Relaxed structures: Zn0.25Cd0.75Se/Cd0.4375Mg0.5625Se on Zn0.25Cd0.75Se(001)

Each layer is strained to the substrate's lattice, and an alloy is one quasirandom cell.

Bulk Cd0.4375Mg0.5625Se, strained in its (001) plane (7 Cd, 9 Mg and 16 Se atoms), relaxed in r2SCAN+rVV10:
32
Lattice="8.4825 0 0 0 8.4825 0 0 0 12.0621" pbc="T T T"
Mg 4.267 4.266 0.755
Cd 8.462 4.256 0.799
Mg 4.262 8.464 0.77
Cd 8.462 8.461 0.803
Se 6.299 4.241 2.325
Se 2.184 4.305 2.257
Se 2.177 8.43 2.277
Se 6.302 8.476 2.34
Cd 2.157 2.135 3.777
Mg 6.359 2.122 3.782
Mg 2.122 6.36 3.79
Mg 6.334 6.353 3.794
Se 8.472 6.304 5.217
Se 4.31 2.13 5.33
Se 8.445 2.178 5.266
Se 4.228 6.353 5.274
Mg 4.249 8.467 6.73
Mg 4.259 4.259 6.772
Mg 8.467 4.259 6.776
Cd 8.464 8.469 6.753
Se 2.126 4.241 8.197
Se 6.359 4.295 8.247
Se 2.174 8.478 8.23
Se 6.296 8.427 8.274
Cd 2.146 2.128 9.789
Cd 6.329 2.124 9.773
Cd 2.148 6.35 9.801
Mg 6.339 6.354 9.775
Se 8.475 2.116 11.313
Se 4.306 6.365 11.344
Se 8.427 6.361 11.257
Se 4.242 2.122 11.407

A superlattice of the two layers (27 Cd, 14 Mg, 48 Se and 7 Zn atoms), relaxed in r2SCAN:
96
Lattice="8.4825 0 0 0 8.4825 0 0 0 36.0705" pbc="T T T"
Cd 0.054 4.259 0.709
Cd 4.178 4.261 0.746
Zn 0.052 8.471 0.755
Cd 4.188 8.466 0.765
Se 6.475 8.458 2.112
Se 6.366 4.268 2.2
Se 2.01 8.476 2.3
Se 2.107 4.251 2.387
Zn 2.093 2.105 3.671
Cd 6.37 2.096 3.672
Zn 2.095 6.381 3.695
Cd 6.376 6.389 3.752
Se 0.107 2.122 5.112
Se 4.12 2.111 5.08
Se 4.104 6.368 5.138
Se 0.131 6.361 5.175
Cd 0.065 0.027 6.712
Cd 4.174 0.024 6.703
Cd 0.057 4.214 6.721
Cd 4.167 4.213 6.71
Se 6.362 0.003 8.192
Se 6.362 4.242 8.222
Se 2.12 0.113 8.361
Se 2.105 4.116 8.39
Zn 2.101 2.095 9.816
Cd 6.401 2.105 9.804
Cd 2.099 6.369 9.788
Cd 6.407 6.38 9.796
Se 4.13 2.118 11.196
Se 0.13 2.01 11.311
Se 4.243 6.357 11.307
Se 0.024 6.472 11.421
Zn 0.08 0.028 12.82
Cd 4.167 0.03 12.818
Cd 0.076 4.21 12.816
Cd 4.15 4.204 12.815
Se 6.472 0.038 14.138
Se 6.351 4.213 14.256
Se 2.019 0.009 14.392
Se 2.119 4.236 14.506
Cd 6.352 6.403 15.711
Zn 2.111 2.095 15.789
Cd 6.354 2.086 15.795
Zn 2.111 6.392 15.777
Se 0.105 2.111 17.215
Se 4.121 2.093 17.241
Se 0.085 6.373 17.172
Se 4.139 6.394 17.201
Mg 4.205 4.255 18.651
Mg 4.202 8.472 18.718
Cd 0.024 4.257 18.755
Cd 0.026 8.467 18.781
Se 6.274 4.244 20.196
Se 2.203 4.304 20.25
Se 6.288 8.478 20.238
Se 2.188 8.428 20.296
Mg 6.338 2.132 21.678
Mg 6.33 6.348 21.692
Cd 2.154 2.14 21.774
Mg 2.142 6.351 21.78
Se 8.405 2.177 23.206
Se 8.455 6.297 23.151
Se 4.262 6.358 23.228
Se 4.334 2.126 23.285
Mg 4.268 4.258 24.71
Mg 8.46 4.254 24.717
Mg 4.264 8.468 24.695
Cd 8.454 8.462 24.7
Se 2.13 4.243 26.126
Se 6.358 4.302 26.195
Se 6.297 8.424 26.248
Se 2.177 8.481 26.178
Cd 2.158 2.138 27.742
Cd 6.324 2.138 27.731
Mg 6.332 6.345 27.743
Cd 2.164 6.344 27.754
Se 8.429 6.352 29.198
Se 8.478 2.13 29.259
Se 4.312 6.34 29.327
Se 4.246 2.145 29.384
Cd 8.454 4.262 30.821
Mg 4.272 8.467 30.779
Cd 8.451 8.462 30.794
Mg 4.273 4.26 30.851
Se 2.174 8.417 32.246
Se 2.156 4.307 32.312
Se 6.333 4.246 32.416
Se 6.308 8.48 32.352
Cd 2.113 2.096 33.775
Mg 6.393 2.095 33.84
Mg 2.103 6.392 33.804
Mg 6.384 6.39 33.854
Se 4.218 6.369 35.227
Se 4.28 2.118 35.283
Se 0.031 6.488 35.319
Se 8.474 2.001 35.365
